Relaxed surfaces of Cu8TeAs15O48 (C2)

Miller indices refer to the conventional cell with roughly a = 9.8 Å, b = 16.4 Å, c = 9.1 Å, beta = 95.3°. A slab's termination, or an adsorbate's site, needn't be the most stable one. Unless it was free, the lattice is the bulk crystal's, which may come from another functional.

A (001) slab with H2O added as an adsorbate (As15Cu8H2O49Te, net moment 7 μB), relaxed in RPBE with the first 34 atoms held:
75
Lattice="9.7943 0 0 -4.8971 8.6228 0 0 0 23.8351" pbc="T T F"
Cu 4.827 0.403 6.762
Cu -2.616 4.722 6.851
O 6.692 0.362 7.243
O 1.605 3.047 7.222
O 6.419 3.004 7.218
O -0.675 4.763 7.237
O -0.917 7.374 7.227
O 3.975 7.39 7.231
O 1.92 0.393 7.309
O -1.007 1.975 7.276
O 3.986 2.09 7.276
O 4.388 4.708 7.263
O 1.494 6.342 7.326
O -3.374 6.435 7.269
As 2.471 1.802 8.318
As 7.297 1.762 8.345
Te 0.027 3.246 8.303
As 4.838 6.172 8.284
As 2.502 7.539 8.279
As 4.896 3.322 8.361
As 0.024 6.217 8.367
As -2.459 7.62 8.38
O 7.972 0.364 9.346
O 5.785 1.998 9.34
O -1.527 6.317 9.335
O 3.37 6.324 9.338
O 3.137 0.336 9.407
O 0.976 1.941 9.383
O 3.339 3.092 9.426
O 0.671 4.743 9.419
O 5.547 4.674 9.379
O -4.015 7.401 9.437
O 0.886 7.435 9.428
O -1.629 3.064 9.453
Cu 2.373 4.377 10.736
Cu 4.764 8.62 10.748
Cu 4.729 0.002 10.786
Cu 7.121 4.3 10.822
O 8.62 1.222 12.022
O 3.723 1.351 12.046
O 6.167 2.411 12.048
O 3.932 4.072 12.029
O 6.184 5.664 12.043
O -3.403 8.368 12.019
O 1.23 2.434 12.125
O -1.002 4.011 12.07
O 1.327 5.507 12.053
O -1.151 6.728 12.056
O 3.701 6.738 12.115
O 1.438 8.317 12.058
As 2.161 1.132 13.083
As 6.969 1.12 13.117
As -0.343 2.505 13.08
As 4.67 2.602 13.128
As -0.377 5.433 13.137
As 4.635 5.446 13.081
As 2.128 6.848 13.075
As -2.652 6.934 13.119
O 7.979 2.276 14.138
O 3.058 2.454 14.148
O 5.237 4.051 14.089
O 5.538 6.762 14.147
O 2.689 8.262 14.135
O -2.113 8.374 14.098
O 0.642 1.287 14.181
O 5.5 1.352 14.169
O 0.197 3.92 14.194
O -1.843 5.68 14.173
O 3.165 5.662 14.241
O 0.683 6.535 14.153
Cu 2.079 4.111 14.508
Cu 4.62 8.258 14.911
H 8.441 1.558 15.813
O 8.737 0.803 16.393
H 7.897 0.408 16.691

A (001) slab with H2O added as an adsorbate (As15Cu8H2O49Te, net moment 7 μB), relaxed in RPBE with the first 38 atoms held:
75
Lattice="9.7943 0 0 -4.8971 8.6228 0 0 0 23.8351" pbc="T T F"
Cu 4.851 8.219 6.697
Cu 2.489 3.927 6.769
O 5.732 1.244 7.114
O 0.807 1.256 7.103
O 3.268 2.206 7.128
O 5.299 3.929 7.133
O -1.606 5.529 7.108
O 3.27 5.637 7.091
O 5.744 6.533 7.135
O -1.99 8.234 7.142
O 8.204 2.294 7.199
O 0.579 3.921 7.157
O 0.852 6.598 7.197
O 2.977 8.26 7.153
As 4.865 2.46 8.148
As -2.46 6.772 8.131
As 2.356 0.997 8.219
As 7.214 1.096 8.163
As -0.119 2.495 8.238
As 4.808 5.338 8.224
As -0.126 5.388 8.159
As 2.315 6.826 8.241
O 1.444 2.315 9.205
O 6.338 2.326 9.217
O 4.157 3.967 9.246
O -1.005 6.62 9.211
O 3.888 6.642 9.216
O -3.179 8.267 9.241
O 3.924 1.231 9.292
O 8.824 1.21 9.3
O -0.742 3.949 9.251
O 1.485 5.528 9.294
O 6.363 5.545 9.291
O 1.693 8.275 9.254
Cu 2.468 4.293 10.531
Cu 7.251 4.283 10.546
Cu 4.876 8.549 10.518
Cu 4.862 0 10.57
O 3.194 0.344 11.915
O 0.994 1.899 11.909
O -1.618 3.037 11.901
O 3.371 3.103 11.919
O 5.686 4.645 11.935
O 0.65 4.696 11.929
O 3.379 6.217 11.934
O -3.998 7.403 11.93
O 0.884 7.405 11.898
O 7.985 0.289 11.974
O 5.801 1.927 11.987
O -1.55 6.269 12.016
As 4.952 3.275 12.945
As 7.316 1.695 12.982
As 2.522 1.787 12.978
Te 0.037 3.19 13.025
As 4.872 6.139 13.009
As 0.016 6.176 12.971
As 2.496 7.457 13
As -2.421 7.605 12.958
O 1.932 0.384 14.011
O -0.978 1.896 14.048
O 4.039 2.038 14.007
O 4.451 4.669 14.03
O 1.505 6.281 13.988
O 6.694 0.3 14.068
O 6.452 2.948 14.111
O 1.628 3.002 14.096
O -0.664 4.714 14.107
O -3.358 6.426 14.074
O 3.964 7.319 14.058
O -0.887 7.377 14.074
Cu -2.618 4.693 14.435
Cu 4.957 0.361 14.87
H 2.731 0.362 15.715
O 3.515 0.474 16.319
H 3.435 1.397 16.622
